Relaxed structures from a DFT study of Al(CH3)Cp adsorbed on Al-terminated θ-CuAl2(001)

They can include metastable forms and reference structures, such as a clean host or a free molecule. Learned potentials proposed many of the starting structures, and made any amorphous part.

A slab (Al65C6Cu24H8), relaxed in rev-vdW-DF2 with the first 48 atoms held:
103
Lattice="12.0884 0 0 0 12.0884 0 0 0 25" pbc="T T F"
Al 3.979 0.957 6
Al 10.023 0.957 6
Al 0.957 2.065 6
Al 7.001 2.065 6
Al 5.088 3.979 6
Al 11.132 3.979 6
Al 2.065 5.088 6
Al 8.11 5.088 6
Al 3.979 7.001 6
Al 10.023 7.001 6
Al 0.957 8.11 6
Al 7.001 8.11 6
Al 5.088 10.023 6
Al 11.132 10.023 6
Al 2.065 11.132 6
Al 8.11 11.132 6
Cu 0 0 7.218
Cu 6.044 0 7.218
Cu 3.022 3.022 7.218
Cu 9.066 3.022 7.218
Cu 0 6.044 7.218
Cu 6.044 6.044 7.218
Cu 3.022 9.066 7.218
Cu 9.066 9.066 7.218
Al 2.065 0.957 8.435
Al 8.11 0.957 8.435
Al 5.088 2.065 8.435
Al 11.132 2.065 8.435
Al 0.957 3.979 8.435
Al 7.001 3.979 8.435
Al 3.979 5.088 8.435
Al 10.023 5.088 8.435
Al 2.065 7.001 8.435
Al 8.11 7.001 8.435
Al 5.088 8.11 8.435
Al 11.132 8.11 8.435
Al 0.957 10.023 8.435
Al 7.001 10.023 8.435
Al 3.979 11.132 8.435
Al 10.023 11.132 8.435
Cu 0 0 9.653
Cu 6.044 0 9.653
Cu 3.022 3.022 9.653
Cu 9.066 3.022 9.653
Cu 0 6.044 9.653
Cu 6.044 6.044 9.653
Cu 3.022 9.066 9.653
Cu 9.066 9.066 9.653
Al 0.952 2.05 10.809
Al 7.012 2.055 10.849
Al 11.148 3.947 10.794
Al 5.103 3.974 10.808
Al 2.064 5.093 10.81
Al 8.129 5.09 10.809
Al 3.959 6.994 10.809
Al 10.022 6.986 10.824
Al 0.934 8.146 10.8
Al 6.978 8.142 10.827
Al 5.076 10.05 10.827
Al 11.127 10.046 10.839
Al 8.141 11.147 10.798
Al 3.937 0.927 10.865
Al 10.069 0.945 10.892
Al 2.053 11.129 10.931
Cu 3.012 3.028 12.114
Cu 9.072 2.982 12.126
Cu 6.034 6.077 12.12
Cu 12.073 6.056 12.111
Cu 9.052 9.024 12.112
Cu 2.997 9.071 12.101
Cu 0.026 12.085 12.14
Cu 6.046 0.033 12.162
Al 8.305 0.756 13.09
Al 5.171 2.202 13.065
Al 0.835 3.97 13.05
Al 7.031 4.029 13.141
Al 10.03 5.039 13.142
Al 3.948 5.13 13.105
Al 8.171 6.901 13.083
Al 2.081 6.98 13.096
Al 5.116 8.193 13.083
Al 11.233 8.178 13.059
Al 7.014 10.037 13.136
Al 4.01 11.107 13.193
Al 1.66 1.377 13.377
Al 10.992 2.068 13.416
Al 0.999 10.071 13.399
Al 10.233 10.783 13.363
C 3.047 11.484 14.963
C 2.349 0.769 15.182
C 1.881 10.49 15.211
Al 10.736 0.327 15.322
H 3.015 1.574 15.531
H 2.196 9.503 15.584
H 3.824 11.351 15.749
C 1.217 0.471 16.095
C 0.956 11.213 16.112
H 0.732 1.227 16.717
H 0.221 10.716 16.75
C 9.974 0.299 17.15
H 8.956 0.721 17.122
H 9.898 11.365 17.551
H 10.562 0.899 17.861

A slab (Al65C6Cu24H8), relaxed in rev-vdW-DF2 with the first 48 atoms held:
103
Lattice="12.0884 0 0 0 12.0884 0 0 0 25" pbc="T T F"
Al 3.979 0.957 6
Al 10.023 0.957 6
Al 0.957 2.065 6
Al 7.001 2.065 6
Al 5.088 3.979 6
Al 11.132 3.979 6
Al 2.065 5.088 6
Al 8.11 5.088 6
Al 3.979 7.001 6
Al 10.023 7.001 6
Al 0.957 8.11 6
Al 7.001 8.11 6
Al 5.088 10.023 6
Al 11.132 10.023 6
Al 2.065 11.132 6
Al 8.11 11.132 6
Cu 0 0 7.218
Cu 6.044 0 7.218
Cu 3.022 3.022 7.218
Cu 9.066 3.022 7.218
Cu 0 6.044 7.218
Cu 6.044 6.044 7.218
Cu 3.022 9.066 7.218
Cu 9.066 9.066 7.218
Al 2.065 0.957 8.435
Al 8.11 0.957 8.435
Al 5.088 2.065 8.435
Al 11.132 2.065 8.435
Al 0.957 3.979 8.435
Al 7.001 3.979 8.435
Al 3.979 5.088 8.435
Al 10.023 5.088 8.435
Al 2.065 7.001 8.435
Al 8.11 7.001 8.435
Al 5.088 8.11 8.435
Al 11.132 8.11 8.435
Al 0.957 10.023 8.435
Al 7.001 10.023 8.435
Al 3.979 11.132 8.435
Al 10.023 11.132 8.435
Cu 0 0 9.653
Cu 6.044 0 9.653
Cu 3.022 3.022 9.653
Cu 9.066 3.022 9.653
Cu 0 6.044 9.653
Cu 6.044 6.044 9.653
Cu 3.022 9.066 9.653
Cu 9.066 9.066 9.653
Al 3.959 0.961 10.786
Al 7.016 2.046 10.81
Al 11.167 3.929 10.789
Al 5.119 3.952 10.82
Al 2.064 5.1 10.828
Al 8.127 5.104 10.798
Al 3.956 7 10.803
Al 10.017 6.987 10.784
Al 0.93 8.106 10.779
Al 6.955 8.118 10.796
Al 5.065 10.032 10.836
Al 11.121 10.013 10.793
Al 2.046 11.168 10.835
Al 0.972 2.023 10.866
Al 8.143 11.182 10.873
Al 10.042 0.966 10.977
Cu 9.069 3.049 12.09
Cu 3.047 3.107 12.11
Cu 0.017 6.022 12.101
Cu 6.055 6.036 12.116
Cu 8.999 9.035 12.081
Cu 2.989 9.124 12.127
Cu 6.05 12.079 12.146
Cu 12.077 12.073 12.268
Al 0.761 9.71 13.018
Al 6.842 9.886 13.035
Al 3.796 11.342 13.03
Al 5.058 2.061 13.122
Al 0.837 3.894 13.06
Al 6.955 3.96 13.076
Al 10.034 5.098 13.092
Al 3.951 5.196 13.1
Al 8.136 6.946 13.096
Al 2.075 7.021 13.114
Al 10.037 10.951 13.148
Al 10.93 7.916 13.211
Al 4.998 8.05 13.165
Al 2.013 1.336 13.366
Al 7.821 1.277 13.35
Al 11.018 2.078 13.413
Al 0.725 11.743 14.815
C 8.85 0.786 15.026
C 9.415 11.43 15.042
C 10.143 1.624 15.23
H 8.701 10.641 15.326
H 9.977 2.608 15.696
H 8.176 0.92 15.902
C 10.61 11.508 15.907
C 11.036 0.731 16.012
H 2.763 10.694 16.044
C 1.702 10.834 16.299
H 11.042 10.651 16.429
H 1.278 9.844 16.531
H 11.82 1.089 16.686
H 1.654 11.45 17.214

A slab (Al65C6Cu24H8), relaxed in rev-vdW-DF2 with the first 48 atoms held:
103
Lattice="12.0884 0 0 0 12.0884 0 0 0 25" pbc="T T F"
Al 3.979 0.957 6
Al 10.023 0.957 6
Al 0.957 2.065 6
Al 7.001 2.065 6
Al 5.088 3.979 6
Al 11.132 3.979 6
Al 2.065 5.088 6
Al 8.11 5.088 6
Al 3.979 7.001 6
Al 10.023 7.001 6
Al 0.957 8.11 6
Al 7.001 8.11 6
Al 5.088 10.023 6
Al 11.132 10.023 6
Al 2.065 11.132 6
Al 8.11 11.132 6
Cu 0 0 7.218
Cu 6.044 0 7.218
Cu 3.022 3.022 7.218
Cu 9.066 3.022 7.218
Cu 0 6.044 7.218
Cu 6.044 6.044 7.218
Cu 3.022 9.066 7.218
Cu 9.066 9.066 7.218
Al 2.065 0.957 8.435
Al 8.11 0.957 8.435
Al 5.088 2.065 8.435
Al 11.132 2.065 8.435
Al 0.957 3.979 8.435
Al 7.001 3.979 8.435
Al 3.979 5.088 8.435
Al 10.023 5.088 8.435
Al 2.065 7.001 8.435
Al 8.11 7.001 8.435
Al 5.088 8.11 8.435
Al 11.132 8.11 8.435
Al 0.957 10.023 8.435
Al 7.001 10.023 8.435
Al 3.979 11.132 8.435
Al 10.023 11.132 8.435
Cu 0 0 9.653
Cu 6.044 0 9.653
Cu 3.022 3.022 9.653
Cu 9.066 3.022 9.653
Cu 0 6.044 9.653
Cu 6.044 6.044 9.653
Cu 3.022 9.066 9.653
Cu 9.066 9.066 9.653
Al 10.004 0.939 10.836
Al 0.951 2.089 10.792
Al 5.108 3.949 10.801
Al 11.137 3.972 10.82
Al 2.069 5.091 10.811
Al 8.094 5.077 10.815
Al 3.95 6.99 10.814
Al 9.996 6.973 10.798
Al 0.945 8.115 10.819
Al 6.978 8.129 10.802
Al 5.096 10.026 10.824
Al 11.145 10.002 10.79
Al 8.114 11.128 10.812
Al 2.099 11.162 10.805
Al 4.005 0.974 10.862
Al 7.008 2.056 10.879
Cu 6.035 0.013 12.145
Cu 3.065 3.005 12.119
Cu 12.072 6.033 12.131
Cu 6.002 6.082 12.102
Cu 9.058 9.027 12.094
Cu 3.009 9.065 12.126
Cu 12.075 12.087 12.11
Cu 9.088 3.003 12.159
Al 8.179 0.737 13.149
Al 2.057 0.937 13.073
Al 11.254 2.135 13.072
Al 1.016 3.986 13.136
Al 6.838 4.019 13.065
Al 3.931 5.117 13.078
Al 9.938 5.167 13.079
Al 2.076 6.964 13.107
Al 8.072 6.992 13.117
Al 11.149 8.13 13.089
Al 5.12 8.181 13.094
Al 0.916 9.998 13.091
Al 7.004 10.005 13.117
Al 10.086 11.014 13.135
Al 3.915 11.163 13.093
Al 5.063 2.009 13.347
Al 8.464 2.831 14.737
H 3.722 1.56 15.463
C 4.706 2.024 15.574
H 10.659 3.918 15.746
H 6.016 0.219 15.82
C 5.881 1.294 15.926
H 4.178 4.192 15.92
C 4.915 3.392 15.991
C 9.769 3.401 16.133
C 6.822 2.202 16.448
C 6.195 3.5 16.509
H 10.123 2.519 16.695
H 9.269 4.075 16.848
H 6.653 4.408 16.898
H 7.72 1.905 16.991

A slab (Al65C6Cu24H8), relaxed in rev-vdW-DF2 with the first 48 atoms held:
103
Lattice="12.0884 0 0 0 12.0884 0 0 0 25" pbc="T T F"
Al 3.979 0.957 6
Al 10.023 0.957 6
Al 0.957 2.065 6
Al 7.001 2.065 6
Al 5.088 3.979 6
Al 11.132 3.979 6
Al 2.065 5.088 6
Al 8.11 5.088 6
Al 3.979 7.001 6
Al 10.023 7.001 6
Al 0.957 8.11 6
Al 7.001 8.11 6
Al 5.088 10.023 6
Al 11.132 10.023 6
Al 2.065 11.132 6
Al 8.11 11.132 6
Cu 0 0 7.218
Cu 6.044 0 7.218
Cu 3.022 3.022 7.218
Cu 9.066 3.022 7.218
Cu 0 6.044 7.218
Cu 6.044 6.044 7.218
Cu 3.022 9.066 7.218
Cu 9.066 9.066 7.218
Al 2.065 0.957 8.435
Al 8.11 0.957 8.435
Al 5.088 2.065 8.435
Al 11.132 2.065 8.435
Al 0.957 3.979 8.435
Al 7.001 3.979 8.435
Al 3.979 5.088 8.435
Al 10.023 5.088 8.435
Al 2.065 7.001 8.435
Al 8.11 7.001 8.435
Al 5.088 8.11 8.435
Al 11.132 8.11 8.435
Al 0.957 10.023 8.435
Al 7.001 10.023 8.435
Al 3.979 11.132 8.435
Al 10.023 11.132 8.435
Cu 0 0 9.653
Cu 6.044 0 9.653
Cu 3.022 3.022 9.653
Cu 9.066 3.022 9.653
Cu 0 6.044 9.653
Cu 6.044 6.044 9.653
Cu 3.022 9.066 9.653
Cu 9.066 9.066 9.653
Al 3.944 0.907 10.789
Al 9.992 0.93 10.819
Al 0.959 2.078 10.828
Al 6.983 2.082 10.797
Al 5.093 3.965 10.784
Al 11.155 3.978 10.803
Al 2.092 5.083 10.778
Al 8.156 5.096 10.796
Al 3.99 6.991 10.793
Al 10.045 7.01 10.836
Al 0.976 8.146 10.835
Al 11.152 10.027 10.787
Al 8.095 11.113 10.81
Al 6.968 8.16 10.873
Al 2.051 11.09 10.865
Al 5.069 10.033 10.977
Cu 6.043 0.028 12.089
Cu 12.064 0.085 12.111
Cu 3.006 3 12.101
Cu 9.056 3.015 12.116
Cu 6.111 6.014 12.081
Cu 0.033 6.102 12.127
Cu 9.061 9.058 12.146
Cu 3.034 9.051 12.268
Al 2.262 6.686 13.016
Al 8.268 6.864 13.035
Al 11.313 8.318 13.031
Al 2.185 0.871 13.061
Al 8.156 0.94 13.075
Al 5.076 2.077 13.092
Al 11.16 2.175 13.1
Al 6.974 3.924 13.096
Al 0.948 4 13.115
Al 5.077 7.934 13.145
Al 10.053 11.129 13.121
Al 4.181 4.893 13.212
Al 10.112 5.029 13.165
Al 7.293 10.347 13.352
Al 1.008 10.399 13.363
Al 4.094 11.145 13.413
Al 2.301 8.718 14.811
C 5.697 8.411 15.041
C 6.262 9.855 15.027
C 4.968 10.693 15.23
H 6.411 7.622 15.324
H 5.132 11.677 15.695
C 4.502 8.487 15.905
H 6.934 9.989 15.904
C 4.076 9.799 16.011
H 0.265 7.676 16.051
C 1.329 7.808 16.298
H 4.071 7.629 16.424
H 1.748 6.815 16.523
H 3.29 10.155 16.684
H 1.386 8.42 17.215

A slab (Al65C6Cu24H8), relaxed in rev-vdW-DF2 with the first 48 atoms held:
103
Lattice="12.0884 0 0 0 12.0884 0 0 0 25" pbc="T T F"
Al 3.979 0.957 6
Al 10.023 0.957 6
Al 0.957 2.065 6
Al 7.001 2.065 6
Al 5.088 3.979 6
Al 11.132 3.979 6
Al 2.065 5.088 6
Al 8.11 5.088 6
Al 3.979 7.001 6
Al 10.023 7.001 6
Al 0.957 8.11 6
Al 7.001 8.11 6
Al 5.088 10.023 6
Al 11.132 10.023 6
Al 2.065 11.132 6
Al 8.11 11.132 6
Cu 0 0 7.218
Cu 6.044 0 7.218
Cu 3.022 3.022 7.218
Cu 9.066 3.022 7.218
Cu 0 6.044 7.218
Cu 6.044 6.044 7.218
Cu 3.022 9.066 7.218
Cu 9.066 9.066 7.218
Al 2.065 0.957 8.435
Al 8.11 0.957 8.435
Al 5.088 2.065 8.435
Al 11.132 2.065 8.435
Al 0.957 3.979 8.435
Al 7.001 3.979 8.435
Al 3.979 5.088 8.435
Al 10.023 5.088 8.435
Al 2.065 7.001 8.435
Al 8.11 7.001 8.435
Al 5.088 8.11 8.435
Al 11.132 8.11 8.435
Al 0.957 10.023 8.435
Al 7.001 10.023 8.435
Al 3.979 11.132 8.435
Al 10.023 11.132 8.435
Cu 0 0 9.653
Cu 6.044 0 9.653
Cu 3.022 3.022 9.653
Cu 9.066 3.022 9.653
Cu 0 6.044 9.653
Cu 6.044 6.044 9.653
Cu 3.022 9.066 9.653
Cu 9.066 9.066 9.653
Al 0.953 2.049 10.809
Al 7.012 2.055 10.849
Al 11.149 3.946 10.793
Al 5.104 3.975 10.807
Al 2.064 5.094 10.811
Al 8.13 5.091 10.809
Al 3.959 6.994 10.809
Al 10.023 6.988 10.825
Al 0.933 8.146 10.799
Al 6.979 8.143 10.827
Al 11.126 10.047 10.842
Al 5.076 10.05 10.826
Al 8.141 11.149 10.795
Al 3.936 0.927 10.864
Al 10.07 0.944 10.893
Al 2.053 11.129 10.932
Cu 3.012 3.029 12.113
Cu 9.073 2.981 12.127
Cu 6.035 6.078 12.12
Cu 12.072 6.056 12.111
Cu 9.054 9.027 12.114
Cu 2.998 9.071 12.1
Cu 0.029 12.083 12.14
Cu 6.044 0.034 12.161
Al 0.832 3.968 13.049
Al 8.304 0.752 13.087
Al 5.17 2.204 13.064
Al 7.031 4.03 13.139
Al 10.028 5.04 13.14
Al 3.947 5.132 13.104
Al 8.171 6.903 13.083
Al 2.079 6.982 13.096
Al 5.118 8.195 13.081
Al 11.235 8.18 13.06
Al 7.014 10.041 13.135
Al 4.013 11.104 13.194
Al 1.662 1.377 13.377
Al 10.992 2.063 13.417
Al 1.002 10.07 13.402
Al 10.234 10.787 13.371
C 3.052 11.484 14.964
C 2.355 0.77 15.18
C 1.885 10.491 15.212
Al 10.767 0.324 15.33
H 3.021 1.574 15.529
H 2.2 9.504 15.587
H 3.829 11.351 15.75
C 1.224 0.473 16.097
C 0.963 11.215 16.115
H 0.743 1.229 16.722
H 0.23 10.719 16.756
H 8.964 0.693 17.111
C 9.998 0.316 17.154
H 9.964 11.393 17.587
H 10.557 0.963 17.848
